Crystal record: ScTeCl (Pmmn)

This crystal was built from ScSCl (Pmmn; itself a constructed crystal) by replacing S by Te.

The geometry is from HSE06+D3 (VASP, 450 eV cutoff) under symmetry constraints. Single-point runs followed with RPA@r2SCAN (VASP). Values from r2SCAN+D3(BJ) (VASP) follow a separate relaxation.

Computing times, on virtual CPUs of a shared Intel Xeon server
Method | k-points | One run
HSE06+D3 (VASP) | 3×3×2 | not given
r2SCAN+D3(BJ) (VASP) | 6×5×3 | not given
r2SCAN (GPAW) | 6×5×3 | 2.8 min on 2 CPUs
B1WC (VASP) | 4×3×2 | not given
RPA@r2SCAN (VASP) | n/a | not given
One run is the wall time to compute the 6-atom cell from scratch, at fixed geometry with those k-points, plus any analysis of its bands, orbitals and charges, which differs between methods. Semilocal runs correct the energies, forces and stresses of HSE06+D3 (VASP) for a coarse k-mesh, and a single run's time leaves them out. The RPA's time for a cell covers about twenty starts of its program, on the primitive cell and several k-meshes, which count as one run.

Spin-orbit coupling is left out of the properties listed below, though the crystal holds Te. The RPA's numerical error is about 5 meV per atom in a crystal with a clear gap and 15 in one without, or at times three times that, so it doesn't resolve smaller differences. HSE06+D3 (VASP): In tests on layered crystals, this functional mostly had a layer's own lattice within 1%, but put the layers 2 to 3% too far apart. The HSE06+D3 k-mesh is coarse, which can put its gap about 0.1 eV off.

The crystal is orthorhombic (Pmmn). Its primitive cell in extended XYZ format, in Å:
6
Lattice="3.8861 0 0 0 5.8047 0 0 0 7.7422" pbc="T T T"
Te 0 2.902 1.003
Te 1.943 0 6.739
Cl 0 2.902 4.985
Cl 1.943 0 2.758
Sc 0 0 1.16
Sc 1.943 2.902 6.582

Sc has 2 Cl at 2.52 and 4 Te at 2.91 Å.

At 0 K, rev-vdW-DF2 in the program VASP finds almost no stiffness against one strain.

Property | Method and value
Band gap (eV) | HSE06+D3 gives 1.22, r2SCAN+D3(BJ) gives 0.67
Formation energy (eV/atom) | r2SCAN+D3(BJ) gives −1.868, RPA@r2SCAN gives −1.787
Volume per atom (Å³) | HSE06+D3 gives 29.11, r2SCAN+D3(BJ) gives 28.55
Bulk modulus (GPa) | HSE06+D3 gives 23
Harmonic-mean electron mass (m_e) | r2SCAN+D3(BJ) gives 1.554
Shear modulus (GPa) | HSE06+D3 gives 10

In HSE06+D3 the gap is indirect; the valence edge is mainly Te p. LDA in the program GPAW disagrees on the band gap, giving 0.05 eV. The machine-learned potential PET-OMAD-S+D3(BJ) disagrees on the volume per atom, giving 26.14 Å³.